Relaxed surfaces of Se3Y3Bi8Ni6Sc6CaK3 (P3m1)

Miller indices refer to the conventional cell with roughly a = 4.3 Å, c = 45.8 Å. A slab's termination, or an adsorbate's site, needn't be the most stable one. Unless it was free, the lattice is the bulk crystal's, which may come from another functional.

A (0001) slab (8 Bi, 1 Ca, 3 K, 6 Ni, 6 Sc, 3 Se and 3 Y atoms, net moment 0.2 μB), relaxed in r2SCAN+rVV10 with the first 22 atoms held:
30
Lattice="4.4248 0 0 -2.2124 3.832 0 0 0 58.0396" pbc="T T F"
Bi 2.212 1.277 12.724
K 0 0 15.321
Bi 0 2.555 17.93
Ni 0 0 18.748
Sc 2.212 1.277 19.468
Sc 0 0 21.351
Ni 2.212 1.277 22.062
Bi 0 2.555 22.887
K 2.212 1.277 25.497
Se 0 0 27.629
Y 0 2.555 29.02
Bi 2.212 1.277 30.977
Ni 0 2.555 31.848
Sc 0 0 32.745
Bi 0 2.555 34.527
Ni 0 0 35.35
Sc 2.212 1.277 36.351
Bi 0 0 38.013
Y 0 2.555 39.828
Bi 2.212 1.277 41.653
Y 0 0 43.483
Se 0 2.555 44.975
Bi 2.212 1.277 7.814
Ni 0 2.555 8.587
Sc 0 0 9.329
Sc 0 2.555 11.167
Ni 0 0 11.902
Ca 2.212 1.277 46.823
Se 0 0 48.245
K 0 2.555 50.123

A (01-17) slab (32 Bi, 4 Ca, 12 K, 24 Ni, 24 Sc, 12 Se and 12 Y atoms), relaxed in r2SCAN+rVV10 with the first 42 atoms held:
120
Lattice="4.4248 0 0 -2.2124 52.5789 0 0 0 28.6014" pbc="T T F"
Bi 0 50.876 11.965
Sc 0 0.47 12.161
Bi 2.212 2.654 12.351
Ni 0 25.087 12.41
Sc 0 4.874 12.519
Ni 2.212 37.1 12.71
Bi 2.212 6.955 12.77
Y 0 9.168 12.942
Ni 0 29.243 12.916
Bi 2.212 11.389 13.11
Ni 2.212 41.253 13.217
Y 0 13.615 13.275
Se 2.212 15.55 13.612
Ni 2.212 0.349 13.718
Ca 0 17.888 13.711
Bi 2.212 25.06 13.912
Ni 2.212 4.665 14.128
Se 2.212 19.668 14.14
K 0 22.05 14.212
Sc 0 27.027 14.23
Bi 0 37.048 14.226
Sc 2.212 29.292 14.372
K 2.212 34.153 14.459
Sc 2.212 39.023 14.54
Bi 0 31.268 14.685
Sc 0 41.294 14.678
K 0 46.163 14.76
Se 2.212 48.649 14.771
Bi 2.212 43.266 14.994
Y 0 50.496 15.16
Bi 0 0.252 15.261
Sc 2.212 2.425 15.457
Bi 0 4.609 15.646
Ni 2.212 27.042 15.706
Sc 2.212 6.829 15.815
Ni 0 39.055 16.006
Bi 0 8.91 16.065
Y 2.212 11.123 16.238
Ni 2.212 31.198 16.211
Bi 0 13.344 16.406
Ni 0 43.208 16.513
Y 2.212 15.57 16.571
K 2.212 30.122 7.738
Bi 0 27.367 7.847
Sc 2.212 25.387 7.943
Sc 0 37.473 8.045
Sc 2.212 34.905 8.09
K 0 42.504 8.09
Bi 2.212 39.43 8.251
Se 2.212 45.099 8.33
Bi 2.212 49.143 8.592
Y 0 46.822 8.815
Bi 0 0.78 8.992
Sc 0 51.215 8.991
Ni 2.212 23.372 9.198
Bi 0 4.983 9.31
Ni 0 35.319 9.26
Sc 2.212 2.883 9.357
Bi 0 9.463 9.637
Ni 2.212 27.214 9.561
Y 2.212 7.194 9.758
Ni 0 39.262 9.824
Y 2.212 11.624 10.165
Bi 0 23.156 10.285
Se 0 13.651 10.356
Ni 2.212 51.074 10.481
Ca 2.212 15.908 10.7
Se 0 17.668 10.797
K 2.212 20.07 10.839
Ni 0 2.761 10.869
Sc 0 27.336 10.942
Sc 2.212 25.084 10.973
Bi 2.212 34.972 10.985
K 0 32.189 11.085
Sc 0 37.014 11.193
Sc 2.212 39.306 11.305
Bi 2.212 29.306 11.368
K 2.212 44.21 11.474
Se 0 46.728 11.592
Bi 0 41.273 11.68
Y 2.212 48.595 11.856
Se 0 17.49 16.734
Ni 0 2.24 16.988
Ca 2.212 19.922 16.982
Bi 0 27.055 17.221
Se 0 21.678 17.311
Ni 0 6.6 17.388
K 2.212 24.045 17.551
Sc 2.212 28.98 17.638
Sc 0 31.218 17.634
Bi 2.212 39.115 17.575
Sc 0 41.057 17.921
Sc 2.212 43.246 17.863
K 0 36.241 18.023
Se 0 50.398 18.037
Y 2.212 52.261 18.221
Bi 2.212 33.205 18.309
K 2.212 47.845 18.26
Bi 2.212 1.921 18.644
Sc 0 4.276 18.64
Bi 2.212 6.512 19.001
Sc 0 8.901 18.992
Ni 0 29.096 19.083
Bi 0 44.834 19.081
Ni 2.212 41.218 19.245
Y 0 13.223 19.426
Ni 0 32.948 19.404
Bi 2.212 11.064 19.541
Y 0 17.562 19.525
Ni 2.212 4.134 19.848
Bi 2.212 15.357 19.798
Se 2.212 19.323 19.932
Ni 2.212 8.676 20.243
Ca 0 21.773 20.16
Ni 2.212 43.521 20.169
Se 2.212 23.462 20.704
Bi 2.212 28.99 20.693
Sc 0 30.983 20.687
Bi 0 42.131 20.85
K 0 25.788 21.007

A (01-12) slab (24 Bi, 3 Ca, 9 K, 18 Ni, 18 Sc, 9 Se and 9 Y atoms), relaxed in r2SCAN+rVV10 with the first 58 atoms held:
90
Lattice="4.4248 0 0 0 45.8666 0 0 0 31.6684" pbc="T T F"
Bi 2.212 4.344 12.456
Bi 0 11.495 12.54
Bi 0 42.021 12.549
Se 2.212 18.573 12.636
K 2.212 34.349 12.553
Ni 0 8.869 12.985
Ni 2.212 30.961 13.127
Sc 0 6.301 13.42
Bi 0 37.134 13.377
K 2.212 44.808 13.372
Y 2.212 13.498 13.496
Ca 0 20.719 13.568
Sc 2.212 28.422 13.558
Ni 2.212 41.421 13.946
Se 0 1.257 14.275
Bi 2.212 8.272 14.382
Sc 2.212 38.864 14.379
Bi 0 15.511 14.45
Sc 0 30.484 14.504
Se 2.212 22.226 14.608
Ni 2.212 5.63 14.829
Ni 0 27.905 14.941
Y 2.212 2.842 15.302
Sc 0 10.283 15.336
Sc 0 40.934 15.324
Y 2.212 17.528 15.404
K 0 24.423 15.531
Bi 2.212 32.215 15.506
Ni 0 38.367 15.759
Bi 0 4.984 16.234
Bi 2.212 12.135 16.318
Bi 2.212 27.34 16.332
K 0 34.989 16.331
Bi 2.212 42.661 16.327
Se 0 19.213 16.414
Ni 2.212 9.51 16.763
Ni 0 31.602 16.906
K 0 45.448 17.15
Sc 2.212 6.942 17.198
Bi 2.212 37.774 17.155
Y 0 14.138 17.274
Ca 2.212 21.359 17.346
Sc 0 29.062 17.336
Ni 0 42.061 17.724
Se 2.212 1.897 18.053
Bi 0 8.912 18.16
Bi 2.212 16.151 18.228
Sc 0 39.504 18.157
Sc 2.212 31.124 18.282
Se 0 22.866 18.386
Ni 0 6.27 18.608
Ni 2.212 28.545 18.719
Y 0 3.482 19.08
Sc 2.212 41.575 19.102
Y 0 18.168 19.182
K 2.212 25.063 19.309
Bi 0 32.855 19.284
Ni 2.212 39.008 19.537
Sc 0 8.951 8.114
Bi 2.212 10.888 8.61
Bi 2.212 39.364 8.907
Ni 2.212 8.201 9.275
Sc 2.212 5.713 9.746
K 0 44.257 9.692
Y 0 12.79 9.815
Ni 0 40.483 10.241
Bi 2.212 14.943 10.506
Se 2.212 0.671 10.565
Sc 0 38.17 10.55
Bi 0 7.611 10.696
Ni 0 5.016 11.085
Y 0 2.179 11.544
Sc 2.212 9.659 11.547
Sc 2.212 40.317 11.646
Y 0 16.75 11.761
Bi 0 29.657 11.773
Ni 2.212 37.843 11.994
Bi 2.212 5.603 19.942
Se 2.212 19.722 20.075
Bi 0 27.895 20.204
K 2.212 35.782 20.271
Ni 2.212 32.154 20.682
Bi 0 40.286 20.9
Sc 2.212 29.667 21.009
Ca 0 21.967 21.057
Se 2.212 23.399 22.131
Sc 0 31.868 22.098
Ni 0 29.548 22.425
K 0 25.455 23.049
Bi 2.212 30.743 23.709

A (01-11) slab (24 Bi, 3 Ca, 9 K, 18 Ni, 18 Sc, 9 Se and 9 Y atoms, net moment 0.7 μB), relaxed in r2SCAN+rVV10 with the first 42 atoms held:
90
Lattice="4.4248 0 0 -2.2124 45.3839 0 0 0 29.5633" pbc="T T F"
Bi 0 3.527 12.188
Y 2.212 16.097 12.405
Sc 0 29.083 12.586
K 2.212 43.451 12.651
Ni 0 26.476 12.807
Bi 2.212 10.647 12.867
Ni 2.212 40.028 12.941
Ni 2.212 7.993 13.092
K 0 22.957 13.105
Sc 2.212 37.444 13.16
Sc 2.212 5.398 13.311
Se 0 17.692 13.552
Se 2.212 0.3 13.743
Bi 2.212 30.724 13.729
Y 0 12.563 13.986
Bi 2.212 25.798 14.147
Sc 0 39.428 14.273
Bi 0 7.281 14.434
Ni 0 36.834 14.493
Ni 0 4.611 14.66
Ca 2.212 19.753 14.659
K 0 33.42 14.783
Y 0 1.793 14.899
Bi 2.212 14.489 15.105
Ni 0 29.996 15.073
Sc 0 27.43 15.29
Bi 2.212 41.066 15.417
Sc 2.212 9.206 15.553
Se 0 21.168 15.821
Bi 2.212 36.127 15.835
Bi 2.212 3.851 16.006
Y 0 16.42 16.223
Sc 2.212 29.406 16.405
K 0 43.775 16.469
Ni 2.212 26.8 16.626
Bi 0 10.97 16.685
Ni 0 40.352 16.759
Ni 0 8.317 16.91
K 2.212 23.281 16.924
Sc 0 37.767 16.978
Sc 0 5.721 17.13
Se 2.212 18.015 17.37
Bi 2.212 38.439 7.75
Sc 2.212 8.494 8.248
Bi 0 10.37 8.898
K 0 43.273 8.884
Sc 0 37.099 9.214
Ni 0 39.441 9.155
Ni 0 7.641 9.346
Sc 0 5.122 9.603
Bi 0 28.318 9.805
Se 0 0.05 9.988
Y 2.212 12.195 10.263
Ni 2.212 36.643 10.618
Sc 2.212 39.148 10.571
Bi 2.212 6.934 10.707
K 2.212 32.881 10.815
Ni 2.212 4.316 10.881
Y 2.212 1.449 11.104
Bi 0 14.268 11.093
Ca 0 19.332 11.228
Ni 2.212 29.324 11.243
Sc 2.212 26.984 11.391
Bi 0 40.852 11.518
Sc 0 8.907 11.724
Se 2.212 20.867 11.894
Bi 0 35.765 11.875
Se 0 0.587 17.499
Y 2.212 12.951 17.739
Bi 0 31.117 17.656
Bi 0 26.07 18.042
Bi 2.212 7.567 18.147
Sc 2.212 39.878 18.162
Ni 2.212 37.529 18.321
Ni 2.212 4.915 18.431
Y 2.212 2.125 18.544
Ca 0 20.188 18.678
K 2.212 33.987 18.761
Bi 0 14.652 18.949
Ni 2.212 30.244 18.922
Sc 2.212 27.756 19.016
Se 2.212 21.72 19.618
Bi 0 4.117 19.7
Bi 0 38.564 19.747
Y 2.212 16.811 19.866
Sc 0 29.829 20.331
Ni 0 27.49 20.412
Se 0 18.121 20.81
K 0 23.48 20.902
Bi 2.212 28.534 21.814

A (0001) slab (16 Bi, 2 Ca, 6 K, 12 Ni, 12 Sc, 6 Se and 6 Y atoms, net moment 0.5 μB), relaxed in r2SCAN+rVV10 with the first 46 atoms held:
60
Lattice="4.4248 0 0 0 7.664 0 0 0 60.7818" pbc="T T F"
Sc 0 0 13.81
Sc 2.212 3.832 13.81
Ni 2.212 1.277 14.52
Ni 0 5.109 14.52
Bi 0 2.555 15.345
Bi 2.212 6.387 15.345
K 2.212 1.277 17.955
K 0 5.109 17.955
Se 0 0 20.088
Se 2.212 3.832 20.088
Y 0 2.555 21.478
Y 2.212 6.387 21.478
Bi 2.212 1.277 23.435
Bi 0 5.109 23.435
Ni 0 2.555 24.306
Ni 2.212 6.387 24.306
Sc 0 0 25.204
Sc 2.212 3.832 25.204
Bi 0 2.555 26.986
Bi 2.212 6.387 26.986
Ni 0 0 27.808
Ni 2.212 3.832 27.808
Sc 2.212 1.277 28.81
Sc 0 5.109 28.81
Bi 0 0 30.472
Bi 2.212 3.832 30.472
Y 0 2.555 32.287
Y 2.212 6.387 32.287
Bi 2.212 1.277 34.112
Bi 0 5.109 34.112
Y 0 0 35.941
Y 2.212 3.832 35.941
Se 0 2.555 37.434
Se 2.212 6.387 37.434
Ca 2.212 1.277 39.394
Ca 0 5.109 39.394
Se 0 0 40.706
Se 2.212 3.832 40.706
K 0 2.555 42.718
K 2.212 6.387 42.718
Bi 2.212 1.277 45.46
Bi 0 5.109 45.46
Ni 0 2.555 46.25
Ni 2.212 6.387 46.25
Sc 0 0 46.99
Sc 2.212 3.832 46.99
K 0 7.641 7.984
Bi 0 2.572 10.404
Bi 2.212 6.361 10.384
Ni 0 0.004 11.218
Ni 2.212 3.822 11.187
Sc 2.212 1.27 11.936
Sc 0 5.112 11.934
Sc 0 2.56 48.849
Sc 2.212 6.385 48.85
Ni 0 0.01 49.588
Ni 2.212 3.827 49.559
Bi 2.212 1.258 50.389
Bi 0 5.135 50.403
K 2.212 3.857 52.798

A (01-18) slab (32 Bi, 4 Ca, 12 K, 24 Ni, 24 Sc, 12 Se and 12 Y atoms, net moment 3.5 μB), relaxed in r2SCAN+rVV10 with the first 54 atoms held:
120
Lattice="4.4248 0 0 0 54.6334 0 0 0 28.622" pbc="T T F"
Se 2.212 2.131 12.262
Bi 0 45.152 12.418
K 0 54.282 12.401
Y 0 3.998 12.539
Bi 2.212 6.335 12.498
Sc 0 8.516 12.563
Bi 2.212 10.707 12.62
Sc 2.212 47.142 12.612
Sc 0 49.417 12.612
Sc 0 12.934 12.654
Bi 2.212 15.026 12.779
Y 0 17.245 12.818
Bi 2.212 33.167 12.827
K 2.212 42.276 12.824
Bi 2.212 51.405 12.808
Bi 2.212 19.472 12.851
Y 0 21.704 12.882
Sc 0 35.15 13.025
Sc 2.212 37.419 13.03
Se 2.212 23.656 13.101
Ca 0 25.995 13.059
Bi 0 39.409 13.224
K 0 30.18 13.308
Se 2.212 27.798 13.38
Ni 2.212 8.489 14.124
Ni 0 47.262 14.073
Ni 2.212 12.822 14.273
Ni 0 51.439 14.328
Ni 2.212 35.253 14.498
Ni 2.212 39.432 14.752
Se 0 4.281 15.433
K 2.212 1.799 15.573
Bi 2.212 47.302 15.59
Y 2.212 6.149 15.71
Bi 0 8.485 15.67
Sc 2.212 10.666 15.735
Bi 0 12.858 15.792
Sc 2.212 15.084 15.826
Sc 0 49.292 15.784
Sc 2.212 51.568 15.784
Bi 0 17.176 15.951
Y 2.212 19.395 15.99
Bi 0 21.623 16.023
Bi 0 35.317 15.998
K 0 44.426 15.996
Bi 0 53.555 15.98
Y 2.212 23.854 16.053
Ca 2.212 28.145 16.231
Sc 2.212 37.3 16.197
Sc 0 39.569 16.202
Se 0 25.806 16.273
Bi 2.212 41.56 16.396
K 2.212 32.33 16.48
Se 0 29.948 16.552
Ni 2.212 4.327 8.133
Ni 2.212 8.713 8.245
Ni 0 46.888 8.205
Ni 2.212 34.893 8.607
Se 0 0.158 9.149
K 2.212 52.217 9.119
Bi 2.212 42.83 9.241
Bi 0 4.293 9.254
Bi 0 8.651 9.415
K 0 40.068 9.424
Sc 0 44.562 9.408
Y 2.212 1.89 9.492
Sc 2.212 6.464 9.479
Bi 0 12.907 9.454
Bi 0 17.368 9.499
Sc 2.212 46.919 9.479
Sc 2.212 10.873 9.599
Bi 0 30.929 9.582
Bi 0 49.098 9.631
Y 2.212 15.13 9.761
Sc 2.212 32.6 9.828
Y 2.212 19.555 9.897
Sc 0 34.901 9.888
Se 0 21.575 9.97
K 2.212 28.077 10.041
Bi 2.212 37.076 10.058
Ca 2.212 23.874 10.164
Se 0 25.614 10.181
Ni 0 6.396 10.996
Ni 2.212 44.982 10.958
Ni 0 10.738 11.135
Ni 2.212 49.212 11.136
Ni 0 32.981 11.382
Ni 0 37.207 11.562
Ni 0 10.651 17.275
Ni 2.212 49.501 17.256
Ni 0 14.936 17.409
Ni 2.212 53.722 17.44
Ni 0 37.497 17.675
Ni 0 41.735 17.855
Se 2.212 6.421 18.572
Y 0 8.272 18.681
Sc 0 12.805 18.799
Bi 0 49.636 18.756
K 0 3.909 18.901
Bi 2.212 10.612 18.944
Sc 0 17.216 18.858
Sc 2.212 51.797 18.927
Bi 2.212 14.982 19.035
Y 0 21.455 19.045
Y 0 25.895 19.039
Sc 0 54.124 18.989
Bi 2.212 1.198 19.193
Bi 2.212 19.212 19.222
Bi 2.212 37.638 19.166
Bi 2.212 23.641 19.309
Se 2.212 27.682 19.293
Ca 0 30.211 19.347
Sc 0 39.812 19.339
Sc 2.212 42.159 19.406
K 2.212 46.646 19.392
Bi 0 43.887 19.575
Se 2.212 31.96 19.725
K 0 34.266 19.847
Ni 0 51.822 20.204
Ni 2.212 39.837 20.609

A (01-19) slab (32 Bi, 4 Ca, 12 K, 24 Ni, 24 Sc, 12 Se and 12 Y atoms, net moment 3.5 μB), relaxed in r2SCAN+rVV10 with the first 56 atoms held:
120
Lattice="4.4248 0 0 -2.2124 56.8721 0 0 0 29.7688" pbc="T T F"
Y 2.212 19.558 11.989
Bi 0 17.329 12.083
Se 0 21.52 12.1
Se 0 25.671 12.147
Y 2.212 15.103 12.174
Bi 0 8.565 12.341
Sc 2.212 10.789 12.251
Bi 0 12.885 12.259
Sc 2.212 6.373 12.407
Bi 0 4.192 12.463
Se 2.212 56.853 12.462
Y 2.212 1.861 12.634
K 0 54.383 12.739
Ni 0 33.177 12.848
Ni 0 37.363 12.868
Sc 0 49.538 13.222
Bi 0 45.268 13.265
Sc 2.212 47.265 13.348
Bi 2.212 51.533 13.307
K 2.212 42.419 13.832
Ni 0 10.768 13.874
Ni 0 6.434 13.967
Bi 2.212 33.324 14.342
Sc 2.212 37.581 14.309
Sc 0 35.315 14.43
Bi 0 39.579 14.391
Ni 0 47.468 14.801
Ni 0 51.652 14.823
Y 0 21.882 15.036
Ca 0 26.177 14.974
K 0 30.369 14.989
Bi 2.212 19.653 15.13
Se 2.212 23.844 15.147
Y 0 17.427 15.221
Se 2.212 27.995 15.194
Sc 0 13.113 15.298
Bi 2.212 15.209 15.306
Bi 2.212 10.888 15.388
Se 2.212 2.305 15.509
Bi 2.212 6.516 15.51
Sc 0 8.697 15.454
Y 0 4.185 15.681
K 2.212 56.707 15.786
Ni 2.212 35.501 15.895
Ni 2.212 39.687 15.915
Bi 2.212 47.592 16.312
Sc 2.212 51.861 16.269
Sc 0 49.589 16.395
Bi 0 53.857 16.354
Ni 2.212 13.092 16.921
K 0 44.743 16.879
Ni 2.212 8.757 17.014
Bi 0 35.648 17.389
Sc 0 39.905 17.356
Bi 2.212 41.903 17.438
Sc 2.212 37.639 17.477
Ni 0 6.332 8.085
Ni 0 1.945 8.217
Bi 2.212 15.046 8.844
K 0 25.577 8.958
Ni 0 46.779 8.961
Bi 2.212 10.587 9.055
Y 0 17.239 9.135
Se 2.212 19.301 9.075
Se 2.212 23.329 9.063
Y 0 12.824 9.243
Ca 0 21.509 9.184
Bi 2.212 1.975 9.338
Bi 2.212 6.335 9.256
Sc 0 8.565 9.316
Sc 0 4.155 9.442
Se 0 54.714 9.463
K 2.212 52.143 9.578
Y 2.212 56.461 9.71
Ni 2.212 34.914 10.003
Bi 2.212 42.792 10.208
Sc 2.212 46.88 10.232
Sc 0 44.526 10.292
Bi 0 49.064 10.261
K 0 40.061 10.531
Ni 2.212 8.515 10.857
Ni 2.212 4.17 10.96
Bi 0 30.964 11.181
Sc 2.212 32.678 11.336
Sc 0 35.005 11.28
Bi 2.212 37.163 11.352
Ni 2.212 45.024 11.815
Ni 2.212 49.254 11.76
Ca 2.212 23.855 11.977
K 2.212 28.231 12.047
Ni 2.212 54.107 17.801
Y 2.212 24.084 17.91
Ni 2.212 49.881 17.852
Se 0 25.885 18.044
Ca 2.212 28.407 17.979
Sc 2.212 15.424 18.213
Y 2.212 19.657 18.154
Bi 0 21.859 18.297
Se 0 30.16 18.259
K 2.212 32.476 18.324
Sc 2.212 11.012 18.398
Se 0 4.614 18.522
Y 2.212 6.469 18.533
Bi 0 13.199 18.523
Bi 0 17.437 18.462
Bi 0 8.824 18.668
Ni 0 37.95 18.927
Ni 0 42.197 18.868
K 2.212 2.129 18.992
Bi 0 50.102 19.342
Sc 0 54.595 19.326
Sc 2.212 52.269 19.392
Bi 2.212 56.309 19.435
K 2.212 47.165 20.152
Bi 2.212 38.207 20.39
Sc 2.212 42.702 20.4
Sc 0 40.371 20.459
Bi 0 44.428 20.48
Ni 0 52.365 20.667
Ni 2.212 40.47 21.724

A (01-16) slab (32 Bi, 4 Ca, 12 K, 24 Ni, 24 Sc, 12 Se and 12 Y atoms, net moment 1.8 μB), relaxed in r2SCAN+rVV10 with the first 45 atoms held:
120
Lattice="4.4248 0 0 0 50.7311 0 0 0 28.9541" pbc="T T F"
Sc 2.212 42.856 12.016
Ni 0 6.055 12.098
Bi 0 17.111 12.209
Sc 0 45.114 12.301
Ni 2.212 30.825 12.401
Y 2.212 19.321 12.518
Bi 2.212 47.061 12.744
K 0 49.967 12.699
Ni 0 10.334 12.788
Se 2.212 1.716 12.871
Se 0 21.23 12.98
Ca 2.212 23.556 13.231
Ni 2.212 34.939 13.175
Y 0 3.534 13.38
Ni 0 42.793 13.481
Bi 2.212 5.857 13.632
Se 0 25.305 13.775
Bi 0 30.701 13.897
Sc 0 8.013 13.969
K 2.212 27.677 14.001
Bi 2.212 10.18 14.3
Sc 2.212 32.643 14.342
Ni 0 46.905 14.256
Sc 0 12.385 14.612
Sc 0 34.894 14.631
Bi 2.212 14.445 14.997
K 0 39.739 15.034
Bi 2.212 42.643 14.99
Bi 2.212 36.845 15.072
Y 0 16.642 15.313
Sc 0 44.593 15.432
Ni 2.212 7.791 15.514
Bi 2.212 18.848 15.625
Sc 2.212 46.851 15.717
Ni 0 32.562 15.817
Y 0 21.057 15.934
K 2.212 0.972 16.115
Ni 2.212 12.071 16.204
Bi 0 48.798 16.16
Se 0 3.452 16.287
Se 2.212 22.967 16.396
Ca 0 25.293 16.647
Ni 0 36.676 16.591
Y 2.212 5.271 16.796
Ni 2.212 44.53 16.897
Sc 0 31.381 7.949
K 0 36.261 7.891
Bi 2.212 11.01 7.997
Bi 2.212 33.359 8.031
Bi 2.212 39.095 7.959
Sc 0 9.007 8.102
Sc 0 40.736 8.506
Y 0 13.185 8.616
Bi 2.212 15.443 8.605
Ni 2.212 4.424 8.961
Sc 2.212 43.345 9.014
Ni 0 29.313 9.091
Bi 0 45.3 9.195
K 2.212 48.348 9.161
Y 0 17.557 9.284
Ni 2.212 8.689 9.437
Se 0 0.144 9.531
Se 2.212 19.563 9.61
Ni 0 33.128 9.682
Ni 2.212 41.119 9.934
Y 2.212 1.825 10.083
Bi 0 4.206 10.13
Ca 0 21.782 10.096
Bi 2.212 29.025 10.165
Se 2.212 23.532 10.317
Sc 2.212 6.349 10.546
K 0 25.923 10.508
Ni 2.212 45.107 10.795
Bi 0 8.466 10.97
Sc 0 30.919 10.964
Sc 2.212 33.157 11.099
Sc 2.212 10.683 11.174
K 2.212 37.984 11.438
Bi 0 40.921 11.489
Bi 0 12.724 11.612
Bi 0 35.076 11.636
Y 2.212 14.915 11.863
Bi 0 7.616 16.973
Se 2.212 27.045 17.077
Bi 2.212 32.449 17.326
Sc 2.212 9.753 17.399
K 0 29.396 17.46
Bi 0 11.916 17.665
Ni 2.212 48.679 17.694
Sc 0 34.346 17.87
Sc 2.212 36.572 18.01
Sc 2.212 14.188 18.055
Bi 0 44.326 18.425
Bi 0 16.189 18.512
Y 2.212 18.385 18.621
K 2.212 41.496 18.706
Bi 0 38.499 18.827
Sc 2.212 46.406 18.841
Ni 0 9.526 18.868
Bi 0 20.496 19.148
Y 2.212 22.743 19.149
Sc 0 48.687 19.22
Ni 2.212 34.355 19.315
K 0 2.774 19.615
Ni 0 13.707 19.576
Se 0 24.492 19.602
Bi 2.212 50.693 19.625
Se 2.212 5.193 19.659
Ca 2.212 26.949 19.925
Ni 2.212 38.173 19.901
Y 0 7.014 19.952
Ni 0 46.308 20.142
Bi 2.212 9.276 20.518
Se 0 28.607 20.569
Sc 0 11.43 20.703
Ni 0 50.408 20.826
Bi 0 34.134 20.918
Bi 2.212 13.486 21.02
K 2.212 30.908 21.017
Sc 2.212 36.123 21.044

A (10-10) slab (24 Bi, 3 Ca, 9 K, 18 Ni, 18 Sc, 9 Se and 9 Y atoms, net moment 2.3 μB), relaxed in r2SCAN+rVV10 with the first 51 atoms held:
90
Lattice="4.4248 0 0 0 45.2218 0 0 0 30.888" pbc="T T F"
Sc 0 5.092 12.889
Ni 0 7.697 12.889
Bi 0 10.36 12.889
Y 0 15.83 12.889
Se 0 20.594 12.889
Sc 0 26.879 12.889
Ni 0 29.454 12.889
K 0 32.89 12.889
Ni 0 36.317 12.889
Sc 0 38.92 12.889
Se 0 45.198 12.889
Y 2.212 1.367 14.167
Ni 2.212 4.195 14.167
Bi 2.212 6.874 14.167
Y 2.212 12.175 14.167
Se 2.212 17.322 14.167
K 2.212 22.607 14.167
Ni 2.212 26.138 14.167
Sc 2.212 28.754 14.167
Bi 2.212 35.499 14.167
Bi 2.212 40.455 14.167
Bi 0 3.324 15.444
Sc 0 8.698 15.444
Bi 0 14 15.444
Ca 0 19.282 15.444
Bi 0 25.349 15.444
Bi 0 30.293 15.444
Sc 0 37.037 15.444
Ni 0 39.63 15.444
K 0 43.066 15.444
Sc 2.212 5.092 16.721
Ni 2.212 7.697 16.721
Bi 2.212 10.36 16.721
Y 2.212 15.83 16.721
Se 2.212 20.594 16.721
Sc 2.212 26.879 16.721
Ni 2.212 29.454 16.721
K 2.212 32.89 16.721
Ni 2.212 36.317 16.721
Sc 2.212 38.92 16.721
Se 2.212 45.198 16.721
Y 0 1.367 17.999
Ni 0 4.195 17.999
Bi 0 6.874 17.999
Y 0 12.175 17.999
Se 0 17.322 17.999
K 0 22.607 17.999
Ni 0 26.138 17.999
Sc 0 28.754 17.999
Bi 0 35.499 17.999
Bi 0 40.455 17.999
Sc 0 8.622 8.101
Bi 2.212 10.43 8.911
Ni 2.212 7.68 9.134
Se 2.212 0.15 9.211
Sc 2.212 5.137 9.205
Bi 0 38.292 10.076
Y 0 1.296 10.328
Ni 0 4.257 10.416
Bi 0 6.861 10.422
Y 0 12.131 10.427
Bi 2.212 28.391 11.337
K 2.212 42.997 11.347
Bi 2.212 14.12 11.428
Sc 2.212 36.898 11.537
Bi 2.212 3.312 11.625
Sc 2.212 8.729 11.607
Ni 2.212 39.248 11.579
Ca 2.212 19.162 12.016
Bi 2.212 3.303 19.215
Sc 2.212 37.02 19.17
Bi 2.212 13.82 19.294
Bi 2.212 25.287 19.345
Ni 2.212 39.52 19.252
K 2.212 42.96 19.325
Bi 2.212 30.349 19.394
Ca 2.212 19.378 19.483
Y 0 15.903 20.38
Sc 0 26.886 20.457
Ni 0 36.622 20.53
Se 0 20.823 20.553
Ni 0 29.372 20.579
Sc 0 38.954 20.617
K 0 33.122 20.744
Se 2.212 17.129 21.429
Ni 2.212 26.497 21.826
K 2.212 22.47 21.977
Sc 2.212 28.833 21.95
Bi 2.212 37.472 22.035
Bi 0 27.412 23.314
